Relaxed crystal structures

Sc7Co12Ni5 (P-43m), relaxed in r2SCAN:
{"group": "P-43m", "cell": {"a": 6.84}, "sites": [["Ni", "1a", 0, 0, 0], ["Sc", "3c", 0, 0.5, 0.5], ["Sc", "4e", 0.2348, 0.2348, 0.2348], ["Ni", "4e", 0.6236, 0.6236, 0.6236], ["Co", "12i", 0.1242, 0.1242, 0.6273]]}

Lu15Co16Ni17 (F-43m), relaxed in r2SCAN:
{"group": "F-43m", "cell": {"a": 14.028}, "sites": [["Ni", "4a", 0, 0, 0], ["Lu", "4b", 0.5, 0.5, 0.5], ["Lu", "24g", 0.001, 0.25, 0.25], ["Lu", "16e", 0.112, 0.112, 0.112], ["Lu", "16e", 0.627, 0.627, 0.627], ["Co", "16e", 0.313, 0.313, 0.313], ["Ni", "16e", 0.8125, 0.8125, 0.8125], ["Ni", "48h", 0.0636, 0.0636, 0.8111], ["Co", "48h", 0.0623, 0.0623, 0.3126]]}

Tm15Co16Ni17 (F-43m), relaxed in r2SCAN:
{"group": "F-43m", "cell": {"a": 14.068}, "sites": [["Ni", "4a", 0, 0, 0], ["Tm", "4b", 0.5, 0.5, 0.5], ["Tm", "24g", 0.0013, 0.25, 0.25], ["Tm", "16e", 0.1111, 0.1111, 0.1111], ["Tm", "16e", 0.6272, 0.6272, 0.6272], ["Co", "16e", 0.3131, 0.3131, 0.3131], ["Ni", "16e", 0.8125, 0.8125, 0.8125], ["Ni", "48h", 0.0636, 0.0636, 0.8112], ["Co", "48h", 0.0623, 0.0623, 0.3126]]}

Tm15Co20Ni13 (F-43m), relaxed in r2SCAN:
{"group": "F-43m", "cell": {"a": 14.081}, "sites": [["Ni", "4a", 0, 0, 0], ["Tm", "4b", 0.5, 0.5, 0.5], ["Tm", "24g", 0.0014, 0.25, 0.25], ["Tm", "16e", 0.1109, 0.1109, 0.1109], ["Tm", "16e", 0.626, 0.626, 0.626], ["Co", "16e", 0.3134, 0.3134, 0.3134], ["Co", "16e", 0.8118, 0.8118, 0.8118], ["Ni", "48h", 0.064, 0.064, 0.811], ["Co", "48h", 0.0625, 0.0625, 0.312]]}

Lu5Co6Ni5 (Imm2), relaxed in r2SCAN:
{"group": "Imm2", "cell": {"a": 9.854, "b": 9.932, "c": 14.11}, "sites": [["Ni", "2a", 0, 0, 0], ["Lu", "2a", 0, 0, 0.5108], ["Lu", "8e", 0.2506, 0.2482, 0.26], ["Lu", "2b", 0, 0.5, 0.5118], ["Lu", "2b", 0, 0.5, 1.0108], ["Lu", "4c", 0.2211, 0, 0.1209], ["Lu", "4d", 0, 0.2276, 0.8978], ["Lu", "4c", 0.2535, 0, 0.6382], ["Lu", "4d", 0, 0.2521, 0.3847], ["Co", "4c", 0.6262, 0, 0.3236], ["Co", "4d", 0, 0.6263, 0.6971], ["Co", "4c", 0.6205, 0, 0.8251], ["Ni", "4d", 0, 0.6254, 0.1987], ["Ni", "4c", 0.1288, 0, 0.822], ["Ni", "4d", 0, 0.1281, 0.2], ["Ni", "8e", 0.875, 0.2533, 0.0741], ["Ni", "8e", 0.2519, 0.8746, 0.9469], ["Co", "4c", 0.1249, 0, 0.3229], ["Co", "4d", 0, 0.1247, 0.6989], ["Co", "8e", 0.3746, 0.7498, 0.0728], ["Co", "8e", 0.7499, 0.3747, 0.9484]]}

Lu15Co19Ni14 (R3m), relaxed in r2SCAN:
{"group": "R3m", "cell": {"a": 9.91, "c": 24.416}, "sites": [["Ni", "3a", 0, 0, 0], ["Lu", "3a", 0, 0, 0.5064], ["Lu", "9b", 0.8343, 0.1657, 0.1744], ["Lu", "9b", 0.1661, 0.8339, 0.3395], ["Lu", "3a", 0, 0, 0.1148], ["Lu", "9b", 0.1506, 0.8494, 0.9696], ["Lu", "3a", 0, 0, 0.6314], ["Lu", "9b", 0.8354, 0.1646, 0.7982], ["Co", "3a", 0, 0, 0.32], ["Co", "9b", 0.4174, 0.5826, 0.9019], ["Ni", "3a", 0, 0, 0.8209], ["Co", "9b", 0.0812, 0.9188, 0.7356], ["Ni", "9b", 0.8312, 0.1688, 0.9864], ["Ni", "9b", 0.9165, 0.0835, 0.9028], ["Ni", "18c", 0.9971, 0.7427, 0.0698], ["Co", "9b", 0.1661, 0.8339, 0.1522], ["Co", "9b", 0.2498, 0.7502, 0.0693], ["Co", "18c", 0.6672, 0.0836, 0.9026]]}

Lu5Co6Ni5 (R-3m), relaxed in r2SCAN:
{"group": "R-3m", "cell": {"a": 4.972, "c": 96.434}, "sites": [["Lu", "3a", 0, 0, 0], ["Lu", "6c", 0, 0, 0.0348], ["Lu", "6c", 0, 0, 0.713], ["Lu", "6c", 0, 0, 0.7447], ["Lu", "6c", 0, 0, 0.4219], ["Lu", "6c", 0, 0, 0.4532], ["Lu", "6c", 0, 0, 0.13], ["Lu", "6c", 0, 0, 0.1615], ["Co", "6c", 0, 0, 0.3324], ["Co", "18h", 0.496, 0.504, 0.0201], ["Co", "6c", 0, 0, 0.3746], ["Co", "18h", 0.5001, 0.4999, 0.7287], ["Co", "6c", 0, 0, 0.0826], ["Ni", "18h", 0.5002, 0.4998, 0.4372], ["Ni", "6c", 0, 0, 0.7915], ["Ni", "18h", 0.5002, 0.4998, 0.1458], ["Ni", "3b", 0, 0, 0.5]]}
